Relaxed crystal structures

BaNd2PtO5 (P4/mbm), relaxed in r2SCAN:
{"group": "P4/mbm", "cell": {"a": 6.782, "c": 5.937}, "sites": [["Ba", "2a", 0, 0, 0], ["Nd", "4h", 0.1732, 0.6732, 0.5], ["Pt", "2d", 0, 0.5, 0], ["O", "2b", 0, 0, 0.5], ["O", "8k", 0.3603, 0.8603, 0.2524]]}

NdTiNbO6 (Pna21), relaxed in r2SCAN:
{"group": "Pna2_1", "cell": {"a": 11.021, "b": 5.355, "c": 7.49}, "sites": [["Nd", "4a", 0.4564, 0.0425, 0.25], ["Ti", "4a", 0.3593, 0.5309, 0.5088], ["Nb", "4a", 0.3529, 0.5362, 0.9937], ["O", "4a", 0.2916, 0.8717, 0.4405], ["O", "4a", 0.2881, 0.8764, 0.0581], ["O", "4a", 0.5275, 0.7307, 0.4617], ["O", "4a", 0.5278, 0.7327, 0.038], ["O", "4a", 0.6218, 0.3406, 0.248], ["O", "4a", 0.3561, 0.4544, 0.2508]]}

NdTiNbO6 (P21/c), relaxed in r2SCAN:
{"group": "P2_1/n", "cell": {"a": 5.354, "b": 11.022, "c": 7.495, "beta": 90.01}, "sites": [["Nd", "4e", 0.0426, 0.4566, 0.2514], ["Ti", "4e", 0.5318, 0.3617, 0.5114], ["Nb", "4e", 0.5374, 0.3512, 0.9963], ["O", "4e", 0.8728, 0.2924, 0.4411], ["O", "4e", 0.8754, 0.2874, 0.0586], ["O", "4e", 0.7301, 0.527, 0.462], ["O", "4e", 0.7329, 0.5277, 0.0382], ["O", "4e", 0.3411, 0.6216, 0.2512], ["O", "4e", 0.4537, 0.356, 0.2505]]}

NdTiNbO6 (P212121), relaxed in r2SCAN:
{"group": "P2_12_12_1", "cell": {"a": 11.034, "b": 7.491, "c": 5.36}, "sites": [["Nd", "4a", 0.4552, 0.2535, 0.2925], ["Ti", "4a", 0.3508, 0.5085, 0.7835], ["Nb", "4a", 0.3608, 0.9929, 0.7836], ["O", "4a", 0.2878, 0.4425, 0.1192], ["O", "4a", 0.291, 0.0597, 0.1292], ["O", "4a", 0.5292, 0.4617, 0.9889], ["O", "4a", 0.5273, 0.0381, 0.9775], ["O", "4a", 0.6215, 0.2487, 0.5896], ["O", "4a", 0.3563, 0.2502, 0.7058]]}

Nd2Ti2O7 (I-42d), relaxed in r2SCAN:
{"group": "I-42d", "cell": {"a": 7.303, "c": 10.343}, "sites": [["Nd", "8d", 0.5073, 0.25, 0.125], ["Ti", "8d", 0.0126, 0.25, 0.125], ["O", "4b", 0, 0, 0.5], ["O", "8c", 0, 0, 0.1992], ["O", "16e", 0.2001, 0.1996, 0.0005]]}

NdTiTaO6 (Pmc21), relaxed in r2SCAN:
{"group": "Pmc2_1", "cell": {"a": 7.506, "b": 5.356, "c": 11.003}, "sites": [["Nd", "2a", 0, 0.7896, 0.4562], ["Nd", "2b", 0.5, 0.7038, 0.5429], ["Ti", "4c", 0.257, 0.2839, 0.362], ["Ta", "4c", 0.2442, 0.2082, 0.6485], ["O", "4c", 0.1928, 0.6231, 0.2945], ["O", "4c", 0.31, 0.8756, 0.7154], ["O", "4c", 0.2116, 0.481, 0.5321], ["O", "4c", 0.2874, 0.0186, 0.4793], ["O", "2a", 0, 0.0834, 0.6275], ["O", "2b", 0.5, 0.4007, 0.3834], ["O", "2a", 0, 0.2053, 0.3619], ["O", "2b", 0.5, 0.2997, 0.6499]]}
